Relaxed structures: P31c Si3N4(10-10) on I41/a HfGeO4(103)

2 cells of Si3N4(10-10) on 2 of HfGeO4(103), with [1-21-3] along [3-1-1]; the film is strained by +3.5% and −3.6% in the plane and +0.4% along its normal. The learned potential PET-MAD placed the film on the substrate, for up to three pairs of terminations. DFT then relaxed up to 6 Å on each side of the interface, with the rest of the substrate held and the rest of the film rigid, and the same atoms of each slab alone.

The interface (28 Ge, 28 Hf, 96 N, 112 O and 72 Si atoms), relaxed in r2SCAN+rVV10:
336
Lattice="2.4228 8.9523 0 -9.6912 0 0 0 0 53.76" pbc="T T F"
O -6.615 4.623 6.864
O -1.77 4.623 6.864
O -5.778 7.883 7.138
O -0.932 7.883 7.138
Hf -7.116 6.39 7.533
Hf -2.27 6.39 7.533
O -8.917 2.014 8.083
O -4.071 2.014 8.083
Hf -7.388 3.2 8.155
Hf -2.542 3.2 8.155
O -3.782 4.973 8.17
O 1.064 4.973 8.17
Ge -4.932 8.653 8.487
Ge -0.086 8.653 8.487
O -6.494 1.254 8.573
O -1.649 1.254 8.573
O -3.57 7.522 8.739
O 1.276 7.522 8.739
O -6.193 6.199 9.266
O -1.347 6.199 9.266
O -5.801 3.588 9.476
O -0.955 3.588 9.476
Ge -4.833 5.048 9.553
Ge 0.012 5.048 9.553
O -6.159 8.8 9.777
O -1.314 8.8 9.777
Hf -4.855 1.665 9.955
Hf -0.009 1.665 9.955
O -8.211 3.274 10.149
O -3.365 3.274 10.149
Hf -7.267 7.223 10.848
Hf -2.421 7.223 10.848
O -4.021 5.837 10.886
O 0.825 5.837 10.886
O -5.985 0.004 10.993
O -1.14 0.004 10.993
Ge -7.237 3.664 11.586
Ge -2.392 3.664 11.586
O -6.427 5.242 11.627
O -1.581 5.242 11.627
O -5.987 2.448 11.748
O -1.141 2.448 11.748
O -8.58 1.367 11.97
O -3.735 1.367 11.97
Ge -7.253 0.235 12.216
Ge -2.408 0.235 12.216
O -5.684 7.62 12.172
O -0.839 7.62 12.172
O -8.569 3.87 12.725
O -3.724 3.87 12.725
Hf -4.846 5.661 12.948
Hf 0 5.661 12.948
O -3.261 7.075 12.902
O 1.584 7.075 12.902
O -6.43 0.753 13.702
O -1.584 0.753 13.702
Hf -4.846 2.168 13.656
Hf 0 2.168 13.656
O -5.967 3.958 13.879
O -1.122 3.958 13.879
O -8.853 0.236 14.421
O -4.007 0.236 14.421
Ge -7.268 7.628 14.363
Ge -2.423 7.628 14.363
O -5.967 6.443 14.574
O -1.122 6.443 14.574
O -3.724 5.32 14.859
O 1.122 5.32 14.859
O -8.107 2.575 15.011
O -3.261 2.575 15.011
Ge -7.268 4.135 15.07
Ge -2.423 4.135 15.07
O -3.724 7.805 15.553
O 1.122 7.805 15.553
O -5.684 2.057 15.731
O -0.839 2.057 15.731
Hf -7.268 0.642 15.777
Hf -2.423 0.642 15.777
O -6.43 4.687 16.53
O -1.584 4.687 16.53
Hf -4.846 6.102 16.484
Hf 0 6.102 16.484
O -5.967 7.892 16.708
O -1.122 7.892 16.708
Ge -4.846 2.61 17.192
Ge 0 2.61 17.192
O -4.007 4.17 17.25
O 0.839 4.17 17.25
O -8.39 1.425 17.403
O -3.545 1.425 17.403
O -6.147 0.302 17.688
O -1.301 0.302 17.688
O -3.261 6.509 17.84
O 1.584 6.509 17.84
Ge -7.268 8.069 17.899
Ge -2.423 8.069 17.899
O -6.147 2.786 18.382
O -1.301 2.786 18.382
Hf -7.268 4.577 18.606
Hf -2.423 4.577 18.606
O -5.684 5.992 18.56
O -0.839 5.992 18.56
Hf -7.268 1.084 19.313
Hf -2.423 1.084 19.313
O -6.43 8.621 19.359
O -1.584 8.621 19.359
O -8.39 2.874 19.537
O -3.545 2.874 19.537
Ge -4.846 6.544 20.02
Ge 0 6.544 20.02
O -4.007 8.104 20.079
O 0.839 8.104 20.079
O -3.545 5.359 20.232
O 1.301 5.359 20.232
O -6.147 4.236 20.516
O -1.301 4.236 20.516
O -5.684 1.491 20.669
O -0.839 1.491 20.669
Ge -4.846 3.051 20.728
Ge 0 3.051 20.728
O -6.169 6.701 21.168
O -1.249 6.742 21.264
O -8.082 1 21.383
O -3.286 0.992 21.411
Hf -7.258 8.535 21.412
Hf -2.463 8.54 21.458
Hf -2.511 4.98 22.111
O -3.983 3.547 22.171
O 0.851 3.603 22.18
Hf -7.22 5.018 22.184
O 1.321 6.822 22.293
O -3.567 6.79 22.379
Ge -7.267 1.531 22.875
Ge -2.554 1.599 22.912
O -1.597 3.091 23.035
O -5.94 0.411 23.127
O -1.249 0.363 23.098
O -6.449 3.069 23.175
O -6.092 8.118 23.22
Ge -0.041 7.104 23.339
O -1.348 8.25 23.319
O -5.641 5.347 23.506
O -1.007 5.596 23.564
Ge -4.842 6.913 23.662
O -8.647 1.565 23.975
O -8.199 4.99 24.148
O -3.797 1.762 24.174
Hf 0.157 3.445 24.278
O -3.337 4.925 24.29
Hf -4.858 3.573 24.68
Hf -7.208 8.761 24.813
O 0.765 7.461 24.87
O -3.999 7.59 24.998
Hf -2.425 8.834 25.02
Ge -1.993 5.539 25.23
O -6.571 6.946 25.499
Ge -8.008 5.986 25.615
O -0.86 1.821 25.727
O -0.941 4.327 25.792
O -1.705 7.069 25.914
O -8.312 3.224 25.952
O -5.744 1.405 26.091
O -5.865 4.408 26.212
O -3.006 0.355 26.263
O -3.49 3.258 26.395
O -8.678 0.284 26.481
Ge -2.352 2.034 26.715
Ge -8.96 1.925 26.837
Si -5.785 1.23 27.717
Si 0.595 5.768 27.701
Si -6.015 4.441 27.825
Si -0.537 8.768 27.855
N -2.194 8.936 28.18
N -7.751 4.815 28.338
N -2.002 1.193 28.369
N 0.221 7.314 28.398
N -7.005 0.223 28.545
N -5.816 2.792 28.483
N -0.665 4.759 28.509
N -8.958 2.211 28.624
N -4.883 5.638 28.631
N -3.433 6.328 28.581
Si 0.701 3.841 29.12
Si -3.383 8.05 29.061
Si -2.075 5.388 29.471
Si -8.139 0.996 29.559
Si -1.365 1.01 30.007
Si -5.826 2.685 30.222
Si 0.212 7.178 30.171
N -9.476 0.18 30.293
Si -4.847 5.412 30.315
N -3.27 4.598 30.469
N -1.124 6.229 30.69
N -2.925 8.354 30.736
N -0.086 8.805 30.652
N -7.155 1.741 30.776
N -4.328 2.022 30.774
N 0.813 3.938 30.812
N -6.07 4.31 30.794
N 1.704 6.537 30.778
N -1.526 2.441 30.976
N -5.211 6.93 31.092
Si -4.045 0.394 31.277
Si -3.11 3.125 31.313
Si -7.601 4.933 31.344
Si -6.811 7.69 31.281
Si -0.271 3.203 31.901
Si -3.921 7.699 31.943
Si -1.36 6.031 32.404
Si -7.412 1.559 32.452
N -9.016 2.135 32.888
N -1.122 4.383 32.86
N -2.957 6.608 32.887
N -4.749 8.878 32.903
N -4.061 0.517 33.036
N -3.504 3.261 32.987
N -7.165 7.785 32.979
N -7.659 5.027 33.072
N -6.281 2.487 33.37
N -0.224 6.964 33.37
Si -4.59 2.1 33.643
Si 1.467 6.576 33.643
Si -2.26 3.804 34.044
Si -5.895 8.28 34.044
Si -7.105 3.805 34.174
Si -1.048 8.281 34.174
Si 0.257 2.101 34.574
Si -3.377 6.577 34.574
N -1.435 2.487 34.846
N -5.069 6.963 34.846
N -8.894 0.536 35.162
N -8.367 3.284 35.229
N -2.837 5.013 35.162
N -2.31 7.76 35.229
N -4.155 2.148 35.336
N -5.969 4.384 35.346
N -7.79 6.624 35.336
N 0.088 8.86 35.346
Si -2.555 1.55 35.78
Si -6.189 6.026 35.78
Si -5.133 3.198 36.316
Si 0.924 7.674 36.316
Si -8.863 0.419 36.899
Si -8.002 3.171 36.916
Si -2.806 4.896 36.899
Si -1.945 7.647 36.916
N -6.42 2.417 37.16
N -0.363 6.893 37.16
N -2.294 1.707 37.474
N 0.513 2.031 37.453
N -4.11 3.945 37.474
N -1.303 4.269 37.494
N -5.928 6.183 37.474
N -3.122 6.508 37.453
N 1.947 8.421 37.474
N -4.937 8.746 37.494
N -4.604 0.178 37.789
N -8.238 4.654 37.789
Si -6.185 0.933 38.033
Si -0.991 2.658 38.048
Si -0.128 5.41 38.033
Si -4.625 7.135 38.048
Si -3.317 0.961 38.632
Si -6.951 5.437 38.632
Si -4.374 3.788 39.167
Si 1.683 8.264 39.167
N -4.155 2.146 39.602
N -5.973 4.387 39.612
N -7.789 6.622 39.602
N 0.084 8.863 39.612
N -6.551 1.045 39.719
N -0.494 5.521 39.719
N -1.021 2.773 39.786
N -4.655 7.25 39.786
N -9.31 0.249 40.101
N -3.253 4.726 40.101
Si -1.561 4.338 40.374
Si -5.195 8.814 40.374
Si -5.289 1.566 40.775
Si 0.768 6.042 40.775
Si -0.442 1.567 40.905
Si -4.076 6.043 40.905
Si -6.406 4.339 41.305
Si -0.349 8.815 41.305
N -4.463 0.249 41.577
N -8.097 4.725 41.577
N -5.865 2.775 41.893
N 0.192 7.251 41.893
N -1.704 1.046 41.959
N -8.989 2.143 42.032
N -5.338 5.522 41.959
N -2.932 6.619 42.032
N -1.153 4.372 42.058
N -4.787 8.848 42.058
Si 0.449 3.775 42.471
Si -3.185 8.252 42.471
Si -8.192 0.962 43.026
Si -2.135 5.438 43.026
Si -5.89 2.699 43.619
Si 0.167 7.175 43.619
Si -1.338 0.952 43.688
Si -4.972 5.428 43.688
N -9.427 0.245 43.998
N -3.37 4.721 43.998
N -7.196 1.757 44.144
N 0.708 3.938 44.138
N -6.215 4.315 44.149
N -1.139 6.233 44.144
N -2.926 8.414 44.138
N -0.159 8.791 44.149
N -4.529 2.109 44.485
N 1.528 6.585 44.485
Si -4.085 0.478 44.626
N -1.601 2.367 44.618
Si -7.72 4.955 44.626
N -5.236 6.843 44.618
Si -0.303 3.209 45.334
Si -2.8 3.597 45.306
Si -3.937 7.685 45.334
Si -6.434 8.074 45.306
Si -7.501 1.445 45.803
Si -1.444 5.921 45.803
N -1.335 4.316 46.084
N -4.969 8.792 46.084
Si -4.715 2.305 46.323
Si 1.341 6.782 46.323
N -4.174 0.606 46.447
N -8.839 2.446 46.403
N -7.808 5.082 46.447
N -2.782 6.922 46.403
N -3.765 3.544 46.66
N -7.399 8.02 46.66
N -6.378 2.421 46.768
N -0.321 6.897 46.768
Si -7.637 3.521 46.915
Si -1.58 7.997 46.915

The strained slab of P31c Si3N4(10-10) alone (96 N and 72 Si atoms), relaxed in r2SCAN+rVV10:
168
Lattice="2.4228 8.9523 0 -9.6912 0 0 0 0 32" pbc="T T F"
Si -5.808 1.284 6.543
Si 0.249 5.76 6.543
N -4.555 0.182 6.689
N -8.19 4.659 6.689
N -1.933 1.288 6.79
N -5.567 5.764 6.789
N -5.988 2.84 7.009
N 0.069 7.316 7.009
Si -2.893 0.055 7.14
N -7.014 0.212 7.062
Si -6.528 4.531 7.14
N -0.957 4.688 7.062
N 0.477 2.072 7.378
N -3.157 6.548 7.378
Si 0.377 3.682 7.652
Si -3.257 8.158 7.652
Si -8.176 0.966 8.125
Si -2.119 5.442 8.125
Si -0.982 1.345 8.156
Si -4.617 5.821 8.156
N -9.475 0.122 8.841
Si -5.908 2.698 8.83
N -3.418 4.598 8.84
Si 0.149 7.174 8.83
N -6.354 4.338 8.97
N -0.297 8.813 8.97
N -7.176 1.694 9.334
N -4.405 2.067 9.316
N 0.671 3.987 9.32
N -1.119 6.17 9.334
N 1.652 6.544 9.316
N -2.963 8.463 9.32
N -1.562 2.476 9.45
N -5.196 6.952 9.45
Si -4.082 0.452 9.846
Si -3.16 3.179 9.766
Si -7.716 4.928 9.846
Si -6.794 7.655 9.766
Si -0.332 3.192 10.435
Si -3.966 7.668 10.435
Si -7.443 1.528 10.999
Si -1.386 6.004 10.999
N -9.042 2.128 11.414
N -1.127 4.372 11.438
N -2.985 6.604 11.414
N -4.761 8.848 11.438
N -3.513 3.259 11.486
N -7.147 7.735 11.486
N -4.039 0.527 11.577
N -7.673 5.003 11.577
N -6.295 2.48 11.897
N -0.238 6.956 11.897
Si -4.604 2.092 12.17
Si 1.453 6.568 12.17
Si -2.275 3.796 12.57
Si -5.909 8.272 12.57
Si -7.119 3.797 12.701
Si -1.062 8.274 12.701
Si 0.242 2.093 13.101
Si -3.392 6.569 13.101
N -1.449 2.479 13.373
N -5.083 6.956 13.373
N -8.908 0.529 13.689
N -2.851 5.005 13.689
N -8.381 3.276 13.755
N -2.324 7.752 13.755
N -4.17 2.14 13.863
N -5.983 4.376 13.873
N -7.804 6.616 13.863
N 0.074 8.852 13.873
Si -2.569 1.542 14.307
Si -6.204 6.018 14.307
Si -5.147 3.19 14.842
Si 0.91 7.667 14.842
Si -8.877 0.412 15.426
Si -8.016 3.163 15.443
Si -2.82 4.888 15.426
Si -1.959 7.639 15.443
N -6.434 2.409 15.687
N -0.377 6.886 15.687
N -2.308 1.699 16.001
N 0.498 2.024 15.98
N -4.124 3.937 16
N -1.317 4.262 16.021
N -5.942 6.176 16.001
N -3.136 6.5 15.98
N 1.933 8.414 16
N -4.951 8.738 16.021
N -4.618 0.171 16.315
N -8.252 4.647 16.315
Si -6.199 0.926 16.559
Si -1.005 2.651 16.575
Si -0.142 5.402 16.559
Si -4.639 7.127 16.575
Si -3.331 0.953 17.159
Si -6.965 5.429 17.159
Si -4.388 3.781 17.694
Si 1.669 8.257 17.694
N -4.169 2.138 18.128
N -5.988 4.379 18.139
N -7.803 6.614 18.128
N 0.069 8.856 18.139
N -6.566 1.038 18.246
N -0.509 5.514 18.246
N -1.035 2.766 18.312
N -4.67 7.242 18.312
N -9.324 0.242 18.628
N -3.267 4.718 18.628
Si -1.575 4.33 18.901
Si -5.21 8.806 18.901
Si -5.303 1.558 19.301
Si 0.754 6.034 19.301
Si -0.456 1.559 19.432
Si -4.09 6.035 19.432
Si -6.42 4.331 19.831
Si -0.363 8.807 19.831
N -4.478 0.241 20.104
N -8.112 4.718 20.104
N -5.879 2.767 20.419
N 0.178 7.243 20.419
N -1.718 1.038 20.486
N -5.353 5.514 20.486
N -9.004 2.135 20.558
N -1.167 4.364 20.585
N -2.947 6.611 20.558
N -4.801 8.841 20.585
Si 0.434 3.768 20.998
Si -3.2 8.244 20.998
Si -8.206 0.954 21.553
Si -2.15 5.43 21.553
Si -5.904 2.691 22.146
Si 0.152 7.167 22.146
Si -1.352 0.944 22.215
Si -4.986 5.42 22.215
N -9.441 0.237 22.525
N -3.384 4.713 22.525
N -7.21 1.749 22.67
N 0.694 3.93 22.665
N -6.23 4.308 22.675
N -1.153 6.226 22.67
N -2.94 8.406 22.665
N -0.173 8.784 22.675
N -4.543 2.101 23.012
N 1.514 6.577 23.012
N -1.616 2.359 23.145
N -5.25 6.835 23.145
Si -4.1 0.471 23.153
Si -7.734 4.947 23.153
Si -2.815 3.59 23.832
Si -6.449 8.066 23.832
Si -0.317 3.201 23.861
Si -3.951 7.678 23.861
Si -7.515 1.437 24.33
Si -1.458 5.913 24.33
N -1.349 4.308 24.61
N -4.983 8.784 24.61
Si -4.73 2.298 24.85
Si 1.327 6.774 24.85
N -8.854 2.438 24.93
N -2.796 6.915 24.93
N -4.188 0.598 24.974
N -7.823 5.074 24.974
N -3.779 3.536 25.187
N -7.413 8.012 25.187
N -6.392 2.414 25.295
N -0.335 6.89 25.295
Si -7.651 3.514 25.441
Si -1.594 7.99 25.441
